Relaxed structures from a DFT study of an O vacancy in amorphous In-Ga-Zn oxide (In:Ga:Zn = 3:1:2)

They can include metastable forms and reference structures, such as a clean host or a free molecule. Learned potentials proposed many of the starting structures, and made any amorphous part.

A periodic cell (Ga12In36O95Zn24, charge +2), relaxed in HSE06:
167
Lattice="12.9333 0 0 0 12.9333 0 0 0 12.9333" pbc="T T T"
O 7.262 6.862 0.105
O 8.033 4.24 0.22
Ga 0.998 5.099 0.151
O 7.21 10.546 0.312
O 7.228 1.161 0.382
Zn 0.939 2.058 0.801
In 6.219 5.073 0.805
O 10.419 12.764 0.763
O 10.402 3.041 0.9
O 12.236 5.141 1.061
O 4.395 5.843 1.061
O 1.817 6.554 1.127
Zn 11.208 6.743 1.137
O 12.226 8.433 1.239
In 9.042 11.258 1.163
Ga 0.121 11.535 1.192
Zn 8.555 7.675 1.316
In 1.365 8.621 1.319
Zn 5.956 9.25 1.343
O 0.164 0.39 1.481
O 1.814 3.864 1.476
O 9.779 9.302 1.582
O 1.78 10.782 1.776
In 3.669 11.732 1.985
In 10.891 1.306 2.114
In 8.932 4.163 2.108
O 5.669 12.604 2.058
O 9.652 6.17 2.242
Ga 7.178 1.056 2.291
O 2.959 0.656 2.461
In 3.114 5.413 2.604
O 7.179 8.352 2.595
O 8.755 2.162 2.728
O 12.315 10.754 2.738
O 6.966 4.936 2.838
Ga 11.252 9.247 2.801
O 4.818 10.094 2.808
O 8.112 12.23 2.799
O 12.596 2.382 2.926
In 12.872 4.379 2.924
In 1.117 0.973 3.339
Zn 4.069 1.911 3.397
O 6.008 1.986 3.381
O 1.702 8.605 3.422
In 6.23 11.469 3.748
O 3.972 3.871 3.82
O 4.269 6.801 3.754
In 6.431 6.806 3.821
O 11.752 7.765 3.905
O 10.652 0.42 4.023
O 1.387 5.442 3.997
Zn 8.407 8.988 4.008
In 1.039 10.61 4.107
O 11.259 4.619 4.175
In 3.739 8.781 4.206
O 10.099 9.948 4.192
In 10.249 6.4 4.323
Zn 9.173 2.008 4.62
In 6.247 3.649 4.589
In 9.212 11.912 4.689
O 2.342 1.865 4.817
O 8.377 7.161 4.798
O 0.558 12.568 4.826
O 3.027 10.631 4.875
In 0.701 7.431 4.968
O 7.542 10.424 5.014
In 2.319 3.904 5.245
O 8.035 0.566 5.344
O 5.561 8.305 5.375
O 5.302 12.34 5.411
O 8.264 3.698 5.476
O 6.174 5.539 5.58
O 0.193 9.602 5.755
Zn 11.194 9.836 5.803
In 11.732 0.487 5.876
O 10.61 2.278 6.021
O 2.564 7.612 6.008
In 4.399 6.574 6.122
Zn 1.793 0.583 6.155
Ga 4.013 11.351 6.247
In 11.568 4.168 6.264
O 5.676 2.6 6.402
O 0.59 3.73 6.386
O 10.232 5.806 6.445
O 10.557 11.751 6.404
In 8.06 5.732 6.534
In 6.464 0.685 6.664
O 3.536 4.752 6.664
In 6.852 9.238 6.714
O 12.831 6.8 6.835
O 2.78 12.268 7.228
In 8.969 2.761 7.315
O 0.24 0.918 7.382
O 4.9 10.203 7.443
Ga 4.477 3.409 7.502
O 10.526 9.122 7.453
Zn 11.086 7.281 7.568
O 7.74 7.526 7.647
Zn 0.626 9.919 7.573
O 3.095 2.204 7.731
Zn 1.581 7.014 7.754
Zn 1.116 2.703 7.911
O 7.686 10.675 7.989
O 7.952 1.201 8.105
O 4.591 7.165 8.136
In 9.811 10.879 8.214
O 8.245 4.482 8.281
O 5.264 0.059 8.394
Ga 3.495 0.557 8.452
O 10.772 3.326 8.459
O 1.794 8.8 8.736
In 3.815 8.975 8.764
O 5.055 4.262 9.044
O 12.914 10.931 9.005
Zn 0.491 12.736 9.025
O 2.264 5.835 9.14
In 6.037 11.202 9.167
Ga 4.116 5.826 9.315
O 10.221 6.719 9.314
Ga 8.43 7.35 9.337
Zn 9.932 4.771 9.414
O 0.681 3.339 9.637
Zn 6.91 4.267 9.714
O 9.889 12.194 9.71
O 2.244 0.599 9.78
Zn 11.313 2.112 9.8
In 8.288 0.679 10.037
O 5.131 9.616 10.223
Ga 1.251 4.91 10.337
O 7.55 6.058 10.404
O 12.437 0.724 10.508
O 7.896 8.717 10.452
In 0.885 9.831 10.631
O 2.609 10.957 10.727
O 7.324 2.597 10.78
O 12.164 8.668 10.85
O 7.136 12 10.791
O 4.587 6.626 10.882
Zn 11.492 6.872 10.873
Zn 1.012 1.958 10.954
O 9.894 1.483 11.135
Zn 8.123 10.38 11.308
O 10.164 4.461 11.375
O 12.913 5.683 11.431
In 6.261 7.775 11.361
O 5.058 0.732 11.556
In 10.991 12.513 11.595
In 3.136 12.83 11.558
O 2.437 4.867 11.837
Zn 3.78 9.853 11.879
Zn 8.742 5.848 12.03
Ga 6.099 2.136 12.084
O 9.796 10.767 12.1
Zn 8.943 2.783 12.204
O 2.136 8.658 12.287
O 2.338 1.642 12.399
O 0.068 3.143 12.383
O 10.208 7.228 12.445
O 12.548 11.027 12.439
In 3.384 6.906 12.539
In 11.122 9.255 12.51
Ga 11.436 3.992 12.619
Zn 3.291 3.33 12.777
O 4.915 8.535 12.835
In 6.104 12.279 12.812
O 5.169 3.442 12.881
O 4.128 11.511 12.916

A periodic cell (Ga12In36O95Zn24, charge +2), relaxed in r2SCAN:
167
Lattice="12.9333 0 0 0 12.9333 0 0 0 12.9333" pbc="T T T"
Ga 10.929 3.692 0.011
O 4.777 8.411 0.039
O 5.147 2.898 0.084
O 7.071 6.592 0.094
O 3.957 11.416 0.112
Ga 0.912 4.52 0.215
O 7.15 10.483 0.427
O 8.024 4.062 0.46
O 7.633 0.555 0.588
Zn 3.349 2.569 0.808
In 6.036 4.779 0.775
O 4.114 5.343 0.848
O 12.593 5.508 1.135
Zn 11.139 6.677 1.198
Zn 8.393 7.528 1.224
In 8.882 11.524 1.207
Zn 5.778 9.258 1.403
O 10.694 12.453 1.359
O 0.005 0.767 1.548
In 1.334 8.9 1.538
Ga 12.543 11.854 1.543
O 1.791 3.644 1.594
O 2.13 7.011 1.554
O 12.136 8.523 1.571
O 10.867 3.651 1.934
In 10.655 1.471 2.046
O 1.558 11.073 2.078
In 3.54 11.824 2.113
O 3.129 0.997 2.178
O 9.596 9.706 2.219
O 5.598 12.59 2.167
Ga 7.182 1.004 2.429
O 9.598 6.33 2.445
In 8.752 4.335 2.493
O 7.103 8.33 2.455
O 8.683 2.181 2.664
In 3.168 5.549 2.671
O 6.707 5.109 2.792
Ga 11.273 9.443 2.942
O 4.715 10.109 2.876
In 12.738 4.482 2.952
In 1.304 1.4 3.106
O 8.062 12.318 3.061
O 12.131 11.01 3.199
O 6.089 2.009 3.502
Zn 4.211 1.895 3.59
O 1.423 8.817 3.705
Zn 8.387 9.208 3.661
O 4.072 3.944 3.79
O 4.252 6.963 3.813
In 6.187 11.387 3.841
O 12.857 2.689 3.929
In 6.37 6.976 3.878
O 1.505 5.426 4.02
O 10.62 0.927 4.193
O 11.893 5.76 4.391
In 3.56 8.887 4.351
In 0.982 10.883 4.428
In 6.153 3.844 4.529
In 10.044 6.724 4.493
O 11.162 8.536 4.519
O 0.706 0.035 4.694
Zn 9.25 2.444 4.715
O 8.502 4.272 4.721
O 2.647 1.872 4.784
In 9.215 12.346 4.838
In 0.678 7.259 4.943
O 8.216 7.653 4.928
O 3.092 10.873 4.93
O 7.771 10.488 4.974
In 2.375 3.905 5.23
O 5.491 8.498 5.439
O 5.494 12.379 5.536
O 8.214 1.058 5.574
In 12.174 1.431 5.551
O 6.207 5.684 5.634
Zn 11.281 9.854 5.947
O 2.494 7.684 6.036
Zn 1.973 0.645 6.148
O 10.773 2.928 6.238
O 0.254 10.01 6.161
In 11.877 4.835 6.338
In 4.417 6.748 6.267
O 10.373 11.537 6.308
O 5.8 2.807 6.422
Ga 4.098 11.485 6.37
O 0.657 3.753 6.466
O 3.58 4.876 6.58
In 8.066 5.6 6.61
O 10.151 6.069 6.555
In 7.137 9.085 6.553
In 6.539 0.884 6.753
O 12.776 6.796 6.897
O 2.989 12.534 7.339
O 0.322 1.017 7.413
Ga 4.518 3.586 7.503
O 3.152 2.325 7.592
O 4.782 10.294 7.609
O 7.653 7.395 7.72
In 9.478 2.516 7.796
Zn 1.571 7.16 7.785
Zn 11.071 7.364 7.879
O 10.979 9.319 7.886
Zn 1.226 2.736 7.956
Zn 0.061 9.968 8.048
O 7.718 10.497 8.015
O 8.334 4.209 8.127
O 8.134 1.06 8.197
In 9.722 11.006 8.221
O 4.379 7.451 8.252
O 5.503 0.134 8.494
Ga 3.779 0.858 8.599
O 5.286 4.679 8.767
O 1.489 8.829 8.912
In 3.543 9.267 8.946
O 2.279 5.797 8.989
Zn 0.592 12.887 9.092
In 6.037 11.07 9.177
Ga 4.096 5.976 9.319
O 10.633 2.984 9.445
O 10.005 6.751 9.436
Ga 8.243 7.246 9.44
Zn 7.009 4.199 9.537
O 12.705 11.179 9.61
Zn 10.476 4.836 9.726
O 2.326 0.571 9.752
O 0.96 3.282 9.792
O 12.294 5.728 9.804
O 9.882 12.398 9.754
O 4.282 2.454 9.942
In 8.069 0.55 10.138
Ga 1.018 5.142 10.117
Zn 12.151 2.486 10.417
O 7.428 5.878 10.434
O 5.099 9.546 10.371
Zn 2.481 2.445 10.606
O 7.776 8.581 10.616
O 2.655 10.767 10.579
O 7.147 11.784 10.838
O 7.248 2.391 10.887
In 0.852 9.692 10.883
O 12.62 0.702 10.983
O 4.397 6.532 11.013
Zn 11.264 6.897 11.041
O 12.052 8.61 11.172
In 11.347 12.021 11.206
Ga 5.403 2.159 11.348
In 6.076 7.673 11.447
O 5.022 0.373 11.505
Zn 8.08 10.196 11.51
In 3.033 12.62 11.532
O 10.349 5.049 11.825
O 1.769 5.359 11.8
Zn 3.776 9.767 11.974
Zn 8.501 5.585 12.082
O 9.771 10.852 12.192
O 12.664 3.267 12.349
O 2.327 1.545 12.356
O 2.001 8.791 12.431
Zn 0.41 1.402 12.7
Zn 8.267 2.257 12.722
In 3.142 6.862 12.668
O 10.183 2.011 12.788
In 11.064 9.34 12.814
O 12.56 11.005 12.755
O 9.927 7.577 12.882
In 6.008 12.21 12.923

A periodic cell (Ga12In36O95Zn24, charge +2), relaxed in HSE06:
167
Lattice="12.9333 0 0 0 12.9333 0 0 0 12.9333" pbc="T T T"
O 4.818 8.43 0.028
O 5.099 2.897 0.084
Ga 10.947 3.638 0.054
O 7.117 6.553 0.081
O 3.961 11.398 0.149
In 5.997 12.209 0.058
Ga 0.932 4.503 0.181
O 7.975 3.985 0.479
O 7.135 10.489 0.451
O 7.628 0.493 0.722
Zn 3.317 2.511 0.821
In 6.034 4.721 0.803
O 4.2 5.46 0.85
Zn 11.177 6.654 1.037
O 12.621 5.478 1.105
Zn 8.462 7.548 1.159
In 8.835 11.518 1.253
Zn 5.831 9.21 1.439
O 2.146 7.032 1.536
O 12.902 0.758 1.593
O 1.848 3.695 1.55
O 12.157 8.509 1.564
In 1.337 8.902 1.555
Ga 12.408 11.884 1.613
O 10.596 12.442 1.635
O 10.918 3.629 1.975
O 9.59 9.64 2.032
In 10.629 1.496 2.094
O 3.101 0.906 2.174
O 1.626 11.005 2.19
In 3.578 11.734 2.154
O 9.643 6.309 2.264
O 5.597 12.528 2.26
In 8.748 4.329 2.443
Ga 7.207 0.979 2.535
O 7.171 8.28 2.475
In 3.15 5.518 2.611
O 8.68 2.187 2.73
O 6.684 5.003 2.836
In 12.76 4.484 2.92
Ga 11.213 9.403 2.892
O 4.748 10.037 2.92
In 1.31 1.241 3.155
O 12.147 10.916 3.208
O 8.072 12.296 3.186
O 6.07 1.977 3.546
Zn 4.207 1.728 3.586
O 3.957 3.826 3.671
O 1.436 8.751 3.728
O 4.241 6.892 3.799
In 6.351 6.922 3.843
Zn 8.504 9.059 3.775
In 6.232 11.301 3.89
O 0.167 2.75 3.972
O 1.528 5.392 3.979
O 10.728 1.085 4.246
O 11.97 5.818 4.364
In 10.021 6.524 4.356
O 10.64 8.63 4.431
In 3.578 8.841 4.359
In 1.004 10.829 4.426
In 5.903 3.818 4.506
O 8.956 4.521 4.565
O 2.69 1.736 4.824
Zn 9.339 2.607 4.76
In 9.319 12.54 4.829
O 0.673 12.917 4.752
In 0.781 7.163 4.936
O 8.174 7.359 4.881
O 7.688 10.303 5.004
O 3.111 10.822 4.982
In 2.263 3.769 5.111
O 5.446 8.383 5.449
O 8.271 1.202 5.593
In 12.27 1.583 5.609
O 6.169 5.575 5.614
O 5.561 12.365 5.561
Zn 11.199 9.829 5.87
O 2.516 7.658 6.036
O 0.166 9.945 6.092
Zn 1.973 0.569 6.217
In 4.378 6.645 6.224
O 10.304 11.53 6.249
O 10.8 2.987 6.31
In 11.871 4.887 6.331
O 5.712 2.758 6.391
O 3.504 4.78 6.423
Ga 4.145 11.495 6.372
O 0.602 3.716 6.452
In 8.086 5.798 6.47
O 10.195 6.13 6.54
In 6.898 9.189 6.663
In 6.587 0.913 6.754
O 12.797 6.797 6.883
O 0.353 1.049 7.433
Ga 4.423 3.558 7.431
O 3.042 12.487 7.397
O 3.116 2.289 7.647
O 4.888 10.265 7.564
O 7.632 7.497 7.718
In 9.46 2.651 7.843
Zn 1.557 7.21 7.78
Zn 11.018 7.423 7.786
O 10.96 9.361 7.849
O 8.216 4.279 7.882
Zn 1.231 2.788 7.982
Zn 0.036 10.001 7.989
O 7.679 10.553 8.061
In 9.678 11.007 8.147
O 8.151 1.161 8.218
O 4.354 7.43 8.19
O 5.532 0.139 8.493
Ga 3.81 0.859 8.653
O 5.106 4.679 8.712
O 1.539 8.895 8.865
In 3.595 9.258 8.887
O 2.224 5.822 8.972
Zn 0.632 12.926 9.107
Zn 6.91 4.536 9.202
In 6.022 11.117 9.233
Ga 4.018 6.023 9.318
O 10.687 3.133 9.416
O 10.011 6.816 9.416
Ga 8.258 7.337 9.428
O 12.77 11.215 9.548
O 9.887 12.345 9.699
O 2.352 0.574 9.791
O 0.961 3.334 9.817
Zn 10.62 4.944 9.929
O 4.315 2.408 9.986
In 8.1 0.498 10.11
O 12.333 5.913 10.051
Ga 1.021 5.189 10.171
O 5.081 9.561 10.326
Zn 12.148 2.484 10.408
O 7.42 5.939 10.379
Zn 2.495 2.448 10.625
O 7.763 8.613 10.648
O 2.679 10.8 10.607
In 0.919 9.713 10.826
O 7.143 11.793 10.867
O 12.567 0.695 10.968
O 7.304 2.173 11.045
O 4.381 6.613 10.977
Zn 11.203 7.249 10.958
O 11.979 8.971 11.099
In 11.379 11.935 11.108
Ga 5.451 2.11 11.38
In 6.101 7.654 11.474
Zn 8.101 10.233 11.538
O 5.004 0.342 11.576
In 3.03 12.622 11.586
O 1.852 5.335 11.808
O 10.27 4.949 11.916
Zn 8.437 5.463 12.047
Zn 3.798 9.775 11.969
O 9.768 10.955 12.22
O 12.666 3.245 12.349
O 2.276 1.517 12.368
O 1.99 8.799 12.419
Zn 0.36 1.356 12.707
In 3.162 6.898 12.669
O 10.051 7.627 12.706
Zn 8.287 2.16 12.78
O 12.505 11.11 12.845
O 10.208 1.955 12.89
In 11.056 9.451 12.888

A periodic cell (Ga12In36O95Zn24), relaxed in r2SCAN:
167
Lattice="12.9333 0 0 0 12.9333 0 0 0 12.9333" pbc="T T T"
O 4.854 8.451 0.059
O 7.935 4.066 0.186
O 7.165 6.684 0.222
O 7.133 10.568 0.298
O 7.553 0.858 0.558
Zn 3.326 2.532 0.582
Ga 1.091 4.876 0.613
In 6.053 4.772 0.701
O 12.236 5.11 0.731
O 10.552 12.656 0.816
O 10.275 2.984 0.924
O 4.25 5.554 1.042
In 8.968 11.328 1.142
Zn 11.245 6.638 1.158
O 0.132 0.565 1.257
Zn 8.603 7.627 1.286
Ga 0.002 11.636 1.257
O 1.795 6.5 1.366
O 12.19 8.353 1.366
In 1.319 8.629 1.414
Zn 5.977 9.27 1.396
O 1.956 3.558 1.594
O 9.774 9.395 1.614
O 1.74 10.974 1.869
In 3.643 11.86 1.973
O 3.131 1.02 2.082
In 10.863 1.306 2.128
In 8.817 4.155 2.119
O 5.628 12.633 2.074
O 9.704 6.073 2.285
Ga 7.199 0.981 2.404
O 7.252 8.336 2.601
In 1.222 1.596 2.817
O 8.743 2.147 2.786
O 6.876 4.855 2.807
In 3.104 5.43 2.785
O 4.804 10.115 2.785
O 12.274 10.762 2.775
Ga 11.229 9.23 2.854
O 8.059 12.145 2.874
O 12.328 2.432 3.229
Zn 4.135 1.98 3.496
O 6.056 1.96 3.5
O 1.71 8.691 3.461
O 4.339 6.893 3.677
In 6.462 6.758 3.773
In 6.206 11.409 3.766
O 10.574 0.299 3.947
O 4.118 3.94 3.958
O 11.753 7.804 4.068
Zn 8.426 8.883 4.105
In 1.079 10.756 4.106
O 1.454 5.44 4.203
In 3.751 8.822 4.246
O 10.075 9.898 4.249
In 10.437 6.189 4.369
O 0.67 12.804 4.476
O 2.344 1.998 4.585
In 11.945 3.877 4.619
Zn 9.158 1.982 4.657
In 6.24 3.682 4.707
In 9.181 11.844 4.726
O 8.52 7.027 4.771
O 3.107 10.741 4.837
In 0.776 7.386 4.953
O 7.538 10.361 5.066
O 8.051 0.553 5.321
In 2.412 3.944 5.381
O 5.566 8.354 5.414
O 5.384 12.408 5.4
O 8.332 3.737 5.486
In 11.841 0.472 5.619
O 6.223 5.625 5.614
Zn 11.288 9.861 5.725
O 10.793 2.363 5.806
O 0.272 9.719 5.786
Zn 1.88 0.592 5.876
O 2.627 7.693 6.01
Ga 4.08 11.44 6.238
O 0.398 3.79 6.338
In 4.483 6.67 6.281
O 10.625 11.784 6.35
O 5.631 2.689 6.54
In 8.145 5.761 6.547
O 10.378 5.846 6.626
In 6.554 0.825 6.676
O 3.549 4.866 6.804
In 6.773 9.311 6.806
O 12.901 6.875 6.936
O 2.865 12.446 7.106
O 0.243 0.766 7.264
O 2.951 2.264 7.325
In 9.349 2.873 7.28
O 4.89 10.333 7.529
In 12.173 4.986 7.645
Zn 10.908 7.469 7.623
O 7.722 7.583 7.637
O 10.912 9.325 7.562
Zn 1.002 2.489 7.711
Zn 0.297 9.889 7.696
Ga 4.435 3.475 7.751
Zn 1.727 7.158 7.798
O 8.186 1.339 7.995
O 7.754 10.696 8.059
In 9.886 11.016 8.19
O 5.367 0.152 8.327
Ga 3.608 0.782 8.314
O 8.419 4.494 8.285
O 4.506 7.514 8.253
O 11.001 3.392 8.643
O 5.352 4.758 8.763
O 1.646 8.862 8.783
In 3.65 9.328 8.956
Zn 0.453 12.74 9.043
O 2.367 5.891 9.15
O 12.764 10.954 9.193
In 6.082 11.327 9.231
Ga 4.196 6.049 9.336
O 10.027 6.868 9.304
Ga 8.265 7.4 9.383
O 0.945 3.282 9.477
Zn 9.901 4.823 9.533
O 2.28 0.47 9.581
O 4.167 2.509 9.585
Zn 7.005 4.306 9.637
O 12.469 5.703 9.628
O 9.936 12.36 9.647
In 8.348 0.85 9.97
Zn 11.881 2.421 10.122
Ga 1.125 5.026 10.201
Zn 2.355 2.355 10.369
O 7.48 6.065 10.447
O 5.156 9.769 10.352
O 7.101 2.586 10.598
O 7.777 8.717 10.562
O 2.621 10.709 10.613
O 12.532 0.618 10.707
In 0.754 9.758 10.746
O 7.251 12.114 10.797
Zn 11.286 6.776 10.854
O 4.558 6.554 11.04
Ga 5.34 2.28 11.052
O 12.181 8.429 11.127
O 4.985 0.505 11.345
O 9.813 1.554 11.295
Zn 8.042 10.405 11.327
O 10.264 4.905 11.421
In 3.07 12.608 11.386
In 6.217 7.719 11.535
In 10.886 12.533 11.553
O 12.605 3.073 11.852
O 1.851 5.186 11.877
Zn 3.803 9.777 12.009
O 2.313 1.514 12.144
Zn 8.62 5.781 12.105
O 9.76 10.773 12.053
Zn 0.386 1.376 12.416
O 2.106 8.647 12.417
O 12.583 10.931 12.511
Zn 8.571 2.285 12.589
Ga 11.243 3.923 12.642
In 3.244 6.791 12.627
In 11.042 9.241 12.644
O 4.958 3.121 12.668
O 10.006 7.318 12.652
In 6.102 12.409 12.786
O 4.078 11.504 12.908

A periodic cell (Ga12In36O95Zn24), relaxed in HSE06:
167
Lattice="12.9333 0 0 0 12.9333 0 0 0 12.9333" pbc="T T T"
O 4.902 8.455 0.05
O 7.931 4.05 0.203
O 7.182 6.646 0.231
O 7.155 10.595 0.312
O 7.496 0.896 0.568
Zn 3.315 2.502 0.565
Ga 1.099 4.861 0.611
In 6.056 4.744 0.716
O 12.248 5.109 0.711
O 10.469 12.715 0.779
O 10.278 2.984 0.933
O 4.265 5.55 1.03
Zn 11.254 6.629 1.163
In 8.985 11.313 1.152
O 0.119 0.546 1.267
Zn 8.623 7.606 1.29
Ga 0.076 11.615 1.27
O 1.812 6.465 1.374
O 12.205 8.34 1.38
In 1.325 8.575 1.438
Zn 5.992 9.281 1.409
O 1.94 3.525 1.571
O 9.807 9.404 1.621
O 1.786 10.995 1.912
In 3.672 11.871 1.976
O 3.128 1.018 2.097
In 10.859 1.298 2.131
In 8.817 4.149 2.121
O 5.635 12.637 2.102
O 9.719 6.047 2.295
Ga 7.193 0.987 2.413
O 7.277 8.321 2.6
In 1.218 1.616 2.801
O 8.743 2.154 2.794
O 6.883 4.855 2.811
In 3.14 5.453 2.784
O 4.83 10.128 2.807
O 12.314 10.747 2.772
Ga 11.256 9.231 2.867
O 8.064 12.143 2.869
O 12.32 2.424 3.232
Zn 4.131 1.995 3.496
O 6.057 1.975 3.509
O 1.726 8.687 3.465
O 4.374 6.921 3.639
In 6.481 6.755 3.769
In 6.222 11.42 3.781
O 10.577 0.293 3.942
O 4.118 3.954 3.948
O 11.773 7.786 4.065
Zn 8.45 8.879 4.107
In 1.103 10.764 4.109
O 1.501 5.471 4.191
In 3.77 8.823 4.247
O 10.098 9.901 4.251
In 10.455 6.188 4.375
O 0.665 12.798 4.494
O 2.317 2.028 4.575
In 11.889 3.833 4.637
Zn 9.129 1.966 4.668
In 6.238 3.688 4.713
In 9.189 11.84 4.71
O 8.537 7.014 4.77
In 0.793 7.377 4.946
O 3.111 10.715 4.857
O 7.55 10.352 5.059
O 8.04 0.523 5.324
In 2.401 3.965 5.357
O 5.569 8.342 5.423
O 5.388 12.4 5.404
O 8.323 3.729 5.507
In 11.838 0.463 5.615
O 6.232 5.629 5.605
O 10.771 2.337 5.814
O 0.274 9.754 5.785
Zn 11.29 9.89 5.759
Zn 1.871 0.614 5.875
O 2.642 7.68 5.995
Ga 4.084 11.441 6.24
O 0.38 3.818 6.327
In 4.494 6.665 6.281
O 10.607 11.808 6.347
O 5.62 2.684 6.53
In 8.151 5.77 6.543
O 10.381 5.862 6.636
In 6.548 0.831 6.668
O 3.557 4.858 6.773
In 6.774 9.312 6.797
O 12.907 6.895 6.928
O 2.868 12.456 7.089
O 0.229 0.787 7.259
O 2.939 2.264 7.327
In 9.344 2.886 7.289
O 10.76 9.334 7.529
O 4.889 10.324 7.514
In 12.166 5.017 7.626
Zn 10.888 7.495 7.637
O 7.702 7.578 7.641
Zn 0.99 2.516 7.699
Ga 4.419 3.467 7.735
Zn 0.442 9.95 7.662
Zn 1.735 7.166 7.792
O 8.177 1.356 7.987
O 7.718 10.704 8.047
O 4.502 7.491 8.245
In 9.827 11.042 8.162
O 5.358 0.149 8.307
Ga 3.598 0.781 8.311
O 8.423 4.512 8.278
O 11.001 3.412 8.625
O 5.316 4.734 8.777
O 1.701 8.878 8.774
In 3.689 9.308 8.948
Zn 0.437 12.755 9.044
O 2.358 5.877 9.135
O 12.804 10.945 9.155
In 6.075 11.344 9.222
Ga 4.181 6.041 9.336
O 10.012 6.89 9.321
Ga 8.245 7.407 9.386
O 0.94 3.277 9.485
Zn 9.915 4.844 9.525
O 2.286 0.441 9.581
O 4.153 2.485 9.581
Zn 6.996 4.307 9.612
O 12.463 5.704 9.614
O 9.893 12.349 9.639
In 8.313 0.856 9.956
Zn 11.881 2.432 10.114
Ga 1.117 5.025 10.192
O 5.116 9.844 10.333
Zn 2.343 2.323 10.362
O 7.478 6.061 10.448
O 7.072 2.585 10.567
O 7.72 8.717 10.559
O 12.486 0.602 10.705
In 0.735 9.79 10.743
O 2.581 10.705 10.689
Zn 11.289 6.799 10.849
O 7.244 12.114 10.789
Ga 5.327 2.275 11.047
O 4.54 6.591 11.025
O 12.208 8.44 11.148
O 9.767 1.55 11.275
Zn 8.043 10.402 11.339
O 4.984 0.504 11.359
O 10.268 4.9 11.422
In 3.087 12.592 11.388
In 10.82 12.559 11.544
In 6.235 7.666 11.568
O 12.582 3.046 11.857
O 1.838 5.192 11.87
Zn 3.809 9.774 12.034
O 2.296 1.473 12.137
Zn 8.626 5.754 12.104
O 9.777 10.758 12.052
Zn 0.367 1.347 12.41
O 2.144 8.616 12.481
O 12.605 10.908 12.548
Zn 8.577 2.268 12.614
Ga 11.243 3.92 12.647
In 3.249 6.776 12.627
O 4.942 3.127 12.655
O 10.023 7.328 12.66
In 11.069 9.247 12.665
In 6.112 12.415 12.79
O 4.106 11.512 12.923
